Relaxed surfaces of Al6Si6La3O10Th4Sr (R3m)

Miller indices refer to the conventional cell with roughly a = 4.1 Å, c = 114.4 Å. A slab's termination, or an adsorbate's site, needn't be the most stable one. Unless it was free, the lattice is the bulk crystal's, which may come from another functional.

A (0 1 -1 14) slab (24 Al, 12 La, 40 O, 24 Si, 4 Sr and 16 Th atoms), relaxed in r2SCAN with the first 53 atoms held:
120
Lattice="4.0779 0 0 0 41.5481 0 0 0 27.8062" pbc="T T F"
O 2.039 9.668 11.423
Al 0 30.449 11.426
O 0 13.025 11.591
O 2.039 16.342 11.742
Al 2.039 22.188 11.703
Si 0 37.362 11.848
La 0 1.848 11.891
Th 2.039 5.153 12.037
La 2.039 35.082 12.145
Si 2.039 40.867 12.08
Th 0 8.502 12.201
Si 2.039 29.318 12.219
Th 2.039 11.856 12.368
Si 0 32.817 12.449
Th 0 15.205 12.533
Si 0 21.011 12.477
Sr 0 26.91 12.461
La 2.039 18.509 12.678
Si 2.039 24.551 12.724
O 0 4.001 12.821
Al 0 39.711 12.863
O 2.039 7.317 12.971
O 0 10.674 13.14
Al 2.039 31.655 13.229
O 2.039 14.022 13.304
O 0 17.419 13.49
Al 0 23.384 13.502
O 0 1.517 14.313
Al 0 37.109 14.304
O 2.039 4.92 14.5
O 0 8.267 14.665
Al 2.039 29.048 14.668
O 2.039 11.624 14.833
Al 0 20.787 14.945
O 0 14.941 14.984
La 2.039 0.447 15.133
Si 2.039 35.961 15.09
Th 0 3.752 15.278
Si 0 39.466 15.322
Th 2.039 7.101 15.443
La 0 33.682 15.387
Si 0 27.917 15.461
Th 0 10.455 15.61
Si 2.039 19.61 15.719
Sr 2.039 25.509 15.703
Si 2.039 31.416 15.691
Th 2.039 13.804 15.775
La 0 17.109 15.92
Si 0 23.15 15.966
O 2.039 2.6 16.063
Al 2.039 38.31 16.105
O 0 5.916 16.213
O 2.039 9.273 16.381
O 0 4.418 8.058
Al 0 40.069 8.087
O 2.039 7.731 8.19
O 0 11.035 8.368
O 2.039 14.37 8.534
Al 2.039 32.012 8.48
Si 2.039 38.826 8.458
La 2.039 3.362 8.628
Si 0 0.819 8.68
O 0 17.657 8.675
Al 0 23.628 8.751
Th 0 6.552 8.923
Si 0 30.799 8.9
Si 2.039 34.379 8.95
La 0 36.626 8.928
Th 2.039 9.855 9.067
Si 2.039 22.357 9.133
Sr 2.039 28.416 9.099
Th 0 13.178 9.237
Si 0 25.984 9.278
Th 2.039 16.499 9.399
La 0 19.779 9.497
Al 2.039 41.261 9.612
O 2.039 5.442 9.69
O 0 8.713 9.845
O 2.039 12.045 10.004
Al 0 33.264 9.971
O 0 15.372 10.166
Al 2.039 24.882 10.243
O 2.039 18.803 10.296
Al 2.039 38.549 10.987
O 2.039 2.929 11.052
O 0 6.325 11.277
O 0 12.622 16.534
Al 0 30.232 16.544
O 2.039 16.007 16.758
Al 2.039 21.951 16.799
O 2.039 0.134 17.515
O 0 3.573 17.642
Al 2.039 35.562 17.575
O 2.039 6.899 17.805
Al 0 27.49 17.929
O 0 10.232 17.962
O 2.039 13.501 18.121
Al 2.039 19.245 18.186
La 0 40.714 18.309
Th 2.039 2.448 18.41
Th 0 5.772 18.572
La 2.039 32.182 18.603
Si 0 34.472 18.605
Si 2.039 38.114 18.65
Th 2.039 9.097 18.743
Th 0 12.402 18.888
Si 2.039 26.387 18.887
Al 0 36.866 19.028
O 0 1.287 19.13
Si 0 18.125 19.108
Sr 0 23.986 19.084
Si 0 29.952 19.073
La 2.039 15.594 19.176
O 2.039 4.572 19.275
Si 2.039 21.675 19.347
O 0 7.908 19.44
Al 2.039 28.706 19.444
O 2.039 11.209 19.621
Al 0 20.423 19.722
O 0 14.526 19.751

A (0 1 -1 11) slab (24 Al, 12 La, 40 O, 24 Si, 4 Sr and 16 Th atoms), relaxed in r2SCAN with the first 51 atoms held:
120
Lattice="4.0779 0 0 2.039 40.2779 0 0 0 29.7758" pbc="T T F"
Si 2.039 21.777 12.03
O 4.078 3.63 12.085
La 4.078 19.3 12.432
Th 2.039 15.994 12.553
Al 2.039 37.97 12.555
Th 4.078 12.643 12.659
Th 2.039 9.286 12.762
Th 4.078 5.935 12.868
Al 2.039 24.225 12.861
La 2.039 2.629 12.988
O 2.039 18.278 13.329
Si 4.078 0.123 13.381
O 4.078 14.877 13.417
Si 4.078 36.889 13.431
O 2.039 11.526 13.523
O 4.078 8.167 13.625
Al 4.078 29.964 13.567
O 2.039 4.849 13.742
La 2.039 34.64 13.911
Al 4.078 39.311 14.254
Si 2.039 28.901 14.449
Si 4.078 32.407 14.396
Al 2.039 21.752 14.508
Sr 4.078 26.52 14.884
O 2.039 15.928 15.017
O 4.078 12.61 15.134
O 2.039 9.25 15.236
O 4.078 5.9 15.342
Si 2.039 24.19 15.336
Al 2.039 31.312 15.268
O 2.039 2.494 15.429
Si 4.078 20.641 15.374
La 2.039 18.164 15.776
Th 4.078 14.859 15.897
Al 4.078 36.835 15.899
Th 2.039 11.508 16.003
Th 4.078 8.151 16.106
Th 2.039 4.8 16.212
Al 4.078 23.09 16.205
La 4.078 1.493 16.332
O 4.078 17.143 16.673
Si 4.078 39.265 16.725
O 2.039 13.741 16.761
Si 2.039 35.753 16.776
O 4.078 10.391 16.867
Al 2.039 28.829 16.911
O 2.039 7.031 16.969
O 4.078 3.714 17.086
La 4.078 33.505 17.255
Al 2.039 38.176 17.598
Si 2.039 31.271 17.74
Al 2.039 24.144 8.053
Sr 4.078 29.015 8.146
Si 2.039 26.548 8.375
O 2.039 18.123 8.515
Si 4.078 22.891 8.515
O 4.078 14.831 8.633
O 2.039 11.492 8.739
O 4.078 8.181 8.83
O 2.039 4.863 8.969
La 2.039 20.311 9.16
Th 4.078 17.028 9.322
Th 2.039 13.702 9.433
Al 4.078 25.514 9.445
Th 4.078 10.375 9.532
Al 4.078 39.246 9.489
La 4.078 3.861 9.621
Th 2.039 7.07 9.654
Si 2.039 1.315 9.871
O 4.078 19.407 10.02
Al 2.039 31.136 10
Si 2.039 38.036 9.994
O 2.039 15.958 10.18
O 4.078 12.631 10.286
O 2.039 9.298 10.396
O 4.078 6.019 10.508
La 4.078 35.823 10.571
Si 2.039 33.618 10.774
Al 4.078 0.289 10.893
Al 4.078 22.905 11.078
Si 4.078 30.113 11.079
Sr 2.039 27.73 11.462
O 4.078 17.056 11.661
O 2.039 13.726 11.795
Al 4.078 32.545 11.811
O 4.078 10.375 11.898
Si 4.078 25.325 11.938
O 2.039 7.037 12.013
Al 4.078 20.507 17.854
Si 4.078 27.783 17.872
O 4.078 14.758 18.258
O 2.039 11.475 18.366
O 4.078 8.141 18.476
O 2.039 4.812 18.582
Sr 2.039 25.36 18.562
O 4.078 1.382 18.727
Al 4.078 30.149 18.745
Si 4.078 23 18.754
Si 2.039 19.451 18.864
Th 2.039 13.726 19.114
La 4.078 16.937 19.136
Th 4.078 10.417 19.234
Th 2.039 7.089 19.331
Al 2.039 21.803 19.286
Al 2.039 35.604 19.286
Th 4.078 3.765 19.438
La 2.039 0.493 19.61
O 2.039 15.911 19.793
O 4.078 12.588 19.937
O 2.039 9.278 20.025
O 4.078 5.942 20.129
Si 2.039 38.232 20.157
O 2.039 2.66 20.257
Al 4.078 27.573 20.411
Si 4.078 34.612 20.389
La 2.039 32.291 20.596
Al 4.078 37.016 20.63
Si 4.078 30.25 21.29
Si 2.039 26.604 21.468
Al 2.039 28.953 21.72

A (0001) slab (6 Al, 3 La, 10 O, 6 Si, 1 Sr and 4 Th atoms), relaxed in r2SCAN with the first 21 atoms held:
30
Lattice="4.0779 0 0 -2.039 3.5316 0 0 0 52.0975" pbc="T T F"
Al 0 2.354 13.301
Si 0 0 14.063
Sr 2.039 1.177 16.124
Si 0 2.354 18.239
Al 0 0 18.962
Al 0 2.354 20.785
Si 0 0 21.542
La 2.039 1.177 23.501
Si 0 2.354 25.476
Al 0 0 26.218
Al 0 2.354 28.034
Si 0 0 28.785
La 2.039 1.177 31.032
O 0 2.354 31.689
O 2.039 1.177 33.377
Th 0 2.354 34.124
O 0 0 34.886
O 0 2.354 36.48
Th 0 0 37.263
O 2.039 1.177 38.024
O 0 0 39.629
O 0 0 7.955
La 2.039 1.177 8.502
Si 0 2.354 10.718
Al 0 0 11.482
Th 2.039 1.177 40.403
O 0 2.354 41.201
O 2.039 1.177 42.72
Th 0 2.354 43.509
O 0 0 44.195

A (01-18) slab (18 Al, 9 La, 30 O, 18 Si, 3 Sr and 12 Th atoms), relaxed in r2SCAN with the first 38 atoms held:
90
Lattice="4.0779 0 0 0 39.2851 0 0 0 26.6332" pbc="T T F"
Sr 2.039 28.036 11.249
Al 0 32.844 11.223
Al 0 23.254 11.28
La 0 4.071 11.394
Al 2.039 38.401 11.383
O 2.039 9.643 11.557
Si 0 25.753 11.897
Si 2.039 1.607 11.998
O 0 6.348 11.956
Si 2.039 22.221 12.238
O 0 17.495 12.283
Si 0 37.398 12.348
O 2.039 14.198 12.682
La 0 19.787 12.849
Al 2.039 24.731 12.858
Al 0 0.597 12.961
La 2.039 35.198 13.017
O 0 10.86 13.07
Al 0 30.51 13.072
Th 2.039 16.504 13.251
O 2.039 7.531 13.461
Th 0 13.174 13.642
Si 0 33.014 13.69
O 0 4.145 13.837
O 2.039 18.846 13.829
Th 2.039 9.838 14.03
Si 2.039 29.525 14.041
O 0 15.464 14.207
Th 0 6.508 14.421
O 2.039 12.135 14.598
Al 2.039 22.408 14.709
Sr 0 27.19 14.677
Al 2.039 31.997 14.652
La 2.039 3.224 14.822
Al 0 37.554 14.811
O 0 8.796 14.986
Si 2.039 24.907 15.326
O 2.039 5.501 15.385
Sr 0 29.042 7.793
Al 2.039 24.239 8.102
Si 2.039 26.666 8.242
Al 0 0.147 8.332
Si 0 2.523 8.369
Si 0 23.056 8.703
Si 2.039 38.153 8.839
O 2.039 18.294 9.042
O 0 15.022 9.438
Al 0 25.707 9.392
Al 2.039 1.659 9.471
La 2.039 20.508 9.505
Al 2.039 31.378 9.478
La 0 36.102 9.54
O 2.039 11.721 9.785
Th 0 17.248 9.946
Si 2.039 33.867 10.107
O 0 8.39 10.151
Th 2.039 13.937 10.325
O 0 19.696 10.452
Si 0 30.393 10.578
O 2.039 5.036 10.731
Th 0 10.612 10.668
O 2.039 16.279 10.883
Th 2.039 7.296 11.06
O 0 12.957 11.275
Si 0 0.759 15.492
O 2.039 16.618 15.623
Si 0 21.398 15.804
Si 2.039 36.561 15.939
O 0 13.355 16.015
Al 0 23.78 16.02
La 2.039 18.87 16.297
O 2.039 10.037 16.397
La 0 34.307 16.5
Th 0 15.66 16.556
Al 2.039 29.473 16.568
Al 2.039 39.041 16.594
O 0 6.731 16.794
Th 2.039 12.373 16.955
O 0 17.912 17.034
O 2.039 3.32 17.249
Si 2.039 32.243 17.197
Th 0 9.066 17.334
O 2.039 14.6 17.475
Th 2.039 5.768 17.717
Si 0 28.584 17.657
Al 0 30.963 17.713
O 0 11.302 17.845
La 0 2.518 18.091
O 2.039 7.989 18.234
O 0 4.709 18.622
